Relaxed structures: In0.1875Ga0.8125As/Al0.625Ga0.375As0.875P0.125 on GaAs(001)

Each layer is strained to the substrate's lattice, and an alloy is one quasirandom cell.

A superlattice of the two layers (Al15As46Ga29In4P2), relaxed in r2SCAN:
96
Lattice="7.9917 0 0 0 7.9917 0 0 0 34.2864" pbc="T T T"
Ga 3.993 0 0.73
Ga 3.994 3.995 0.721
In 0.001 0.003 0.779
Ga 0.002 3.997 0.761
As 2.025 3.998 2.171
As 5.966 3.997 2.169
As 2.116 0 2.26
As 5.874 0.001 2.258
Ga 2.057 2.018 3.626
Ga 5.934 2.017 3.625
Ga 2.056 5.977 3.627
Ga 5.934 5.976 3.625
As 0 2 4.924
As 7.991 5.992 4.924
As 3.996 2.012 5.139
As 3.996 5.981 5.139
In 0 0 6.555
Ga 3.996 0 6.573
In 0 3.996 6.559
Ga 3.996 3.996 6.568
As 2.088 0 8.097
As 5.903 0 8.098
As 2.102 3.996 8.076
As 5.889 3.996 8.077
Ga 2.053 2.012 9.495
Ga 5.938 2.012 9.495
Ga 2.053 5.98 9.495
Ga 5.938 5.98 9.495
As 0 2.087 10.823
As 0 5.905 10.823
As 3.996 1.997 10.988
As 3.996 5.995 10.988
In 0 0 12.349
Ga 0 3.996 12.34
Ga 3.996 0 12.408
Ga 3.996 3.996 12.401
As 1.984 3.995 13.799
As 6.007 3.996 13.8
As 2.075 0 13.887
As 5.917 0 13.888
Ga 2.008 2.016 15.255
Ga 5.984 2.016 15.254
Ga 2.008 5.975 15.253
Ga 5.984 5.975 15.254
As 0 1.997 16.664
As 3.996 2.016 16.688
As 0.001 5.994 16.662
As 3.995 5.975 16.686
Al -0.001 3.997 18.075
Al 3.997 3.997 18.107
Al -0.001 7.99 18.084
Al 3.997 7.99 18.083
As 1.999 0 19.503
As 5.993 0.002 19.505
As 1.991 3.995 19.496
As 6.001 3.992 19.497
Ga 1.997 2.006 20.923
Al 6.001 2.006 20.921
Ga 1.995 5.985 20.92
Ga 5.997 5.985 20.92
As 0 2.016 22.341
As 3.999 2.014 22.332
As 0.001 5.975 22.34
As 3.996 5.978 22.332
Al 0.001 7.99 23.71
Ga 3.994 7.991 23.716
Al 0.003 3.996 23.789
Ga 3.993 3.996 23.784
As 1.994 0 25.12
As 5.998 0 25.121
P 1.998 3.995 25.12
P 5.994 3.995 25.118
Al 2 2.042 26.489
Al 5.993 2.042 26.485
Ga 1.999 5.948 26.487
Al 5.993 5.948 26.481
As 0 2.011 27.906
As 3.997 2.003 27.9
As 3.999 5.987 27.901
As 7.989 5.979 27.907
Al 0 3.996 29.338
Al 3.995 3.996 29.31
Al 0.001 7.99 29.314
Al 3.995 7.99 29.318
As 1.995 0 30.741
As 5.996 0.001 30.741
As 2.014 3.995 30.727
As 5.977 3.993 30.726
Ga 2.01 2.01 32.159
Al 5.982 2.01 32.153
Ga 2.009 5.982 32.155
Ga 5.982 5.981 32.154
As 7.988 2.087 33.536
As 0 5.911 33.539
As 3.998 1.994 33.591
As 3.995 5.997 33.592
